Relaxed structures: P21/c SrBiO3(011) on 4H SiC(0001)A

1 cell of SrBiO3(011) on 8 of SiC(0001)A, with [100] along [11-20]; the film is strained by +3.6% and +1.8% in the plane and −2.2% along its normal. The learned potential PET-MAD placed the film on the substrate, for up to three pairs of terminations. DFT then relaxed up to 6 Å on each side of the interface, with the rest of the substrate held and the rest of the film rigid, and the same atoms of each slab alone.

The interface (20 Bi, 80 C, 60 O, 80 Si and 20 Sr atoms), relaxed in r2SCAN+rVV10:
260
Lattice="6.1479 0 0 0 10.6485 0 0 0 64" pbc="T T F"
Si 3.072 1.773 7.41
Si 6.146 7.097 7.41
C 1.63 0.942 8.338
C 4.512 0.941 8.336
C 3.071 3.441 8.333
C 1.438 6.265 8.336
C 4.704 6.266 8.338
C 6.145 8.765 8.333
C 6.144 3.549 8.472
C 3.07 8.873 8.472
Si 6.145 -0.001 8.682
Si 3.071 5.324 8.682
Si 1.448 2.712 9.029
Si 4.692 2.71 9.03
Si 6.145 5.225 9.03
Si 1.619 8.034 9.03
Si 4.522 8.036 9.029
Si 3.071 10.549 9.03
C 6.147 -0.001 10.737
C 3.073 5.324 10.737
C 3.073 0.009 10.909
C 1.545 2.656 10.908
C 4.6 2.656 10.908
C 6.147 5.333 10.909
C 1.526 7.98 10.908
C 4.619 7.981 10.908
Si 3.073 1.773 11.508
Si 6.147 1.761 11.475
Si 1.548 4.443 11.475
Si 4.598 4.443 11.475
Si -0.001 7.098 11.508
Si 3.073 7.085 11.475
Si 1.524 9.767 11.475
Si 4.622 9.767 11.475
C 0 1.775 13.377
C 3.074 1.775 13.377
C 1.537 4.437 13.377
C 4.611 4.437 13.377
C 0 7.099 13.377
C 3.074 7.099 13.377
C 1.537 9.761 13.377
C 4.611 9.761 13.377
Si 0 0 14.001
Si 3.074 0 14.001
Si 1.537 2.662 14.001
Si 4.611 2.662 14.001
Si 0 5.324 14.001
Si 3.074 5.324 14.001
Si 1.537 7.986 14.001
Si 4.611 7.986 14.001
C 0 0 15.886
C 3.074 0 15.886
C 1.537 2.662 15.886
C 4.611 2.662 15.886
C 0 5.324 15.886
C 3.074 5.324 15.886
C 1.537 7.986 15.886
C 4.611 7.986 15.886
Si 1.537 0.887 16.517
Si 4.611 0.887 16.517
Si 0 3.549 16.517
Si 3.074 3.549 16.517
Si 1.537 6.212 16.517
Si 4.611 6.212 16.517
Si 0 8.874 16.517
Si 3.074 8.874 16.517
C 1.537 0.887 18.409
C 4.611 0.887 18.409
C 0 3.549 18.409
C 3.074 3.549 18.409
C 1.537 6.212 18.409
C 4.611 6.212 18.409
C 0 8.874 18.409
C 3.074 8.874 18.409
Si 0 0 19.032
Si 3.074 0 19.032
Si 1.537 2.662 19.032
Si 4.611 2.662 19.032
Si 0 5.324 19.032
Si 3.074 5.324 19.032
Si 1.537 7.986 19.032
Si 4.611 7.986 19.032
C 0 0 20.918
C 3.074 0 20.918
C 1.537 2.662 20.918
C 4.611 2.662 20.918
C 0 5.324 20.918
C 3.074 5.324 20.918
C 1.537 7.986 20.918
C 4.611 7.986 20.918
Si 0 1.775 21.548
Si 3.074 1.775 21.548
Si 1.537 4.437 21.548
Si 4.611 4.437 21.548
Si 0 7.099 21.548
Si 3.074 7.099 21.548
Si 1.537 9.761 21.548
Si 4.611 9.761 21.548
C 0 1.775 23.44
C 3.074 1.775 23.44
C 1.537 4.437 23.44
C 4.611 4.437 23.44
C 0 7.099 23.44
C 3.074 7.099 23.44
C 1.537 9.761 23.44
C 4.611 9.761 23.44
Si 0 0 24.063
Si 3.074 0 24.063
Si 1.537 2.662 24.063
Si 4.611 2.662 24.063
Si 0 5.324 24.063
Si 3.074 5.324 24.063
Si 1.537 7.986 24.063
Si 4.611 7.986 24.063
C 0 0 25.949
C 3.074 0 25.949
C 1.537 2.662 25.949
C 4.611 2.662 25.949
C 0 5.324 25.949
C 3.074 5.324 25.949
C 1.537 7.986 25.949
C 4.611 7.986 25.949
Si 1.54 0.891 26.572
Si 4.613 0.889 26.583
Si 3.078 3.549 26.575
Si 6.146 3.548 26.578
Si 1.532 6.213 26.59
Si 4.612 6.211 26.571
Si 3.073 8.871 26.597
Si 6.147 8.875 26.601
C 1.556 0.901 28.445
C 4.61 6.206 28.441
C 4.623 0.894 28.472
C 0 3.542 28.462
C 3.088 3.554 28.455
C 1.52 6.21 28.49
C 3.072 8.867 28.507
C 6.144 8.883 28.516
Si 0.024 0.04 29.103
Si 3.087 0.015 29.095
Si 1.552 2.691 29.082
Si 4.616 2.665 29.11
Si 3.066 5.32 29.081
Si 6.134 5.298 29.107
Si 4.608 7.956 29.123
Si 1.528 7.979 29.151
C 3.021 0.087 30.949
C 1.576 2.651 30.934
C 3.169 5.36 30.925
C 0.176 0.167 30.959
C 4.616 2.657 30.998
C 5.984 5.299 30.966
C 4.603 7.763 30.995
C 1.51 7.985 31.052
Si 1.579 9.814 31.632
Si 3.083 1.837 31.653
Si 0.047 1.942 31.684
Si 4.532 4.383 31.664
Si 0.022 6.982 31.708
Si 3 7.036 31.742
Bi 4.726 9.741 31.991
O 3.081 1.825 33.289
O 0.103 2.175 33.3
O 4.296 4.493 33.278
O 0 6.812 33.337
O 1.581 9.867 33.251
O 2.917 6.983 33.36
Sr 1.531 4.441 33.636
Sr 3.523 10.404 34.592
Bi 4.585 2.915 34.816
Bi 1.008 8.202 34.861
Sr 4.261 6.286 35.36
O 6.069 4.309 35.574
O 5.163 8.621 35.719
O 2.871 3.821 35.884
O 4.813 1.125 36.199
O 1.791 6.679 36.308
O 2.228 9.72 36.443
Sr 1.102 1.256 36.609
Bi 1.247 4.84 37.314
Bi 4.259 9.949 37.518
O 5.539 5.873 38.195
Sr 1.236 8.1 38.438
O 0.664 2.696 38.514
O 3.046 0.845 38.675
O 0.147 10.433 38.738
Sr 4.321 3.083 38.88
O 3.744 8.308 38.911
O 2.624 5.483 39.181
Bi 1.298 1.189 39.874
Bi 4.37 6.513 39.874
O 6.116 7.547 40.567
O 5.001 4.725 40.845
Sr 4.42 9.939 40.871
O 2.452 2.599 40.998
O 5.692 1.534 41.064
O 1.932 10.341 41.242
Sr 1.356 4.926 41.311
O 3.201 7.152 41.554
Bi 4.371 3.012 42.303
Bi 1.295 8.335 42.304
O 5.539 9.521 43.051
Sr 1.236 1.1 43.294
O 0.664 6.344 43.369
O 3.046 4.493 43.531
O 0.147 3.433 43.593
Sr 4.321 6.731 43.736
O 3.744 1.308 43.767
O 2.624 9.131 44.037
Bi 1.298 4.837 44.729
Bi 4.37 10.161 44.73
O 6.116 0.547 45.423
Sr 4.42 2.938 45.726
O 5.001 8.373 45.7
O 5.692 5.181 45.919
O 2.452 6.247 45.853
O 1.932 3.34 46.098
Sr 1.356 8.574 46.166
O 3.201 0.151 46.41
Bi 1.295 1.334 47.159
Bi 4.371 6.66 47.158
O 5.539 2.52 47.906
Sr 1.236 4.748 48.149
O 0.664 9.992 48.225
O 0.147 7.081 48.449
O 3.046 8.141 48.386
O 3.744 4.956 48.623
Sr 4.321 10.379 48.591
O 2.624 2.13 48.892
Bi 4.37 3.161 49.586
Bi 1.298 8.485 49.585
O 6.116 4.195 50.278
O 5.001 1.373 50.556
Sr 4.42 6.586 50.582
O 2.452 9.895 50.709
O 5.692 8.829 50.775
Sr 1.356 1.573 51.022
O 1.932 6.988 50.954
O 3.201 3.799 51.265
Bi 4.361 10.323 51.935
Bi 1.347 4.957 51.975
O 5.699 6.445 52.869
Sr 1.176 8.47 53.021
O 0.151 0.133 53.136
O 2.997 1.03 53.216
O 0.713 3.151 53.199
O 3.668 8.558 53.467
O 2.827 5.484 53.636
Sr 4.304 3.298 53.785
Bi 1.237 1.43 54.447
Bi 4.3 6.817 54.411
Sr 4.259 10.523 55.218
O 5.657 1.808 55.434
O 5.64 8.37 55.387
O 2.519 2.615 55.492
Sr 1.311 4.757 55.498
O 5.055 5.288 55.488
O 1.85 10.189 55.552
O 2.342 7.138 55.776
Bi 1.152 8.572 56.643

The strained slab of P21/c SrBiO3(011) alone (20 Bi, 60 O and 20 Sr atoms), relaxed in r2SCAN+rVV10:
100
Lattice="6.1479 0 0 0 10.6485 0 0 0 38.4" pbc="T T F"
Bi 1.389 1.152 7.287
O 0.203 2.568 8.189
O 3.652 4.437 8.432
O 0.035 7.084 8.441
O 0.694 10.194 8.385
Sr 1.239 4.941 8.465
O 3.05 7.917 8.486
O 3.029 1.351 8.557
Sr 4.428 9.858 8.733
Bi 4.392 2.908 9.521
Bi 1.318 8.277 9.474
Sr 4.398 6.424 10.167
O 5.855 4.238 10.317
O 5.015 1.169 10.482
O 1.826 6.574 10.74
O 5.704 8.697 10.713
O 2.412 9.582 10.788
Sr 1.366 1.242 10.899
O 2.976 3.293 11.05
Bi 1.198 4.754 11.967
Bi 4.332 10.047 12
O 5.49 5.919 12.665
Sr 1.187 8.147 12.908
O 0.615 2.742 12.983
O 2.998 0.892 13.145
O 0.099 10.479 13.207
Sr 4.273 3.129 13.35
O 3.696 8.355 13.381
O 2.575 5.529 13.651
Bi 1.249 1.235 14.343
Bi 4.321 6.559 14.344
O 6.067 7.593 15.037
O 4.952 4.771 15.315
Sr 4.371 9.985 15.34
O 5.643 1.58 15.533
O 2.403 2.646 15.467
O 1.883 10.387 15.712
Sr 1.307 4.972 15.78
O 3.152 7.198 16.023
Bi 4.323 3.059 16.772
Bi 1.246 8.381 16.773
O 5.49 9.567 17.52
Sr 1.187 1.146 17.763
O 0.615 6.39 17.839
O 2.998 4.54 18
O 0.099 3.479 18.063
O 3.696 1.354 18.236
Sr 4.273 6.777 18.205
O 2.575 9.177 18.506
Bi 1.249 4.883 19.199
Bi 4.321 10.207 19.2
O 6.067 0.593 19.892
Sr 4.371 2.985 20.196
O 4.952 8.419 20.17
O 2.403 6.294 20.323
O 5.643 5.228 20.389
O 1.883 3.387 20.568
Sr 1.307 8.62 20.636
O 3.152 0.198 20.879
Bi 1.246 1.38 21.629
Bi 4.323 6.707 21.628
O 5.49 2.567 22.376
Sr 1.187 4.794 22.619
O 0.615 10.038 22.694
O 0.099 7.127 22.918
O 2.998 8.188 22.856
O 3.696 5.002 23.092
Sr 4.273 10.425 23.061
O 2.575 2.176 23.362
Bi 4.321 3.207 24.055
Bi 1.249 8.531 24.054
O 6.067 4.241 24.748
O 4.952 1.419 25.026
Sr 4.371 6.633 25.051
O 5.644 8.876 25.244
O 2.403 9.942 25.179
O 1.883 7.035 25.423
Sr 1.307 1.62 25.491
O 3.152 3.846 25.735
Bi 1.298 5.004 26.444
Bi 4.312 10.37 26.404
O 5.65 6.491 27.339
Sr 1.128 8.517 27.491
O 0.103 0.179 27.605
O 2.948 1.077 27.685
O 0.665 3.197 27.669
O 3.619 8.604 27.937
O 2.779 5.531 28.105
Sr 4.255 3.344 28.255
Bi 1.188 1.476 28.916
Bi 4.251 6.864 28.881
Sr 4.211 10.569 29.687
O 5.609 1.854 29.903
O 5.591 8.417 29.857
O 2.47 2.661 29.962
Sr 1.262 4.804 29.968
O 5.007 5.335 29.958
O 1.802 10.235 30.021
O 2.293 7.184 30.246
Bi 1.103 8.619 31.113
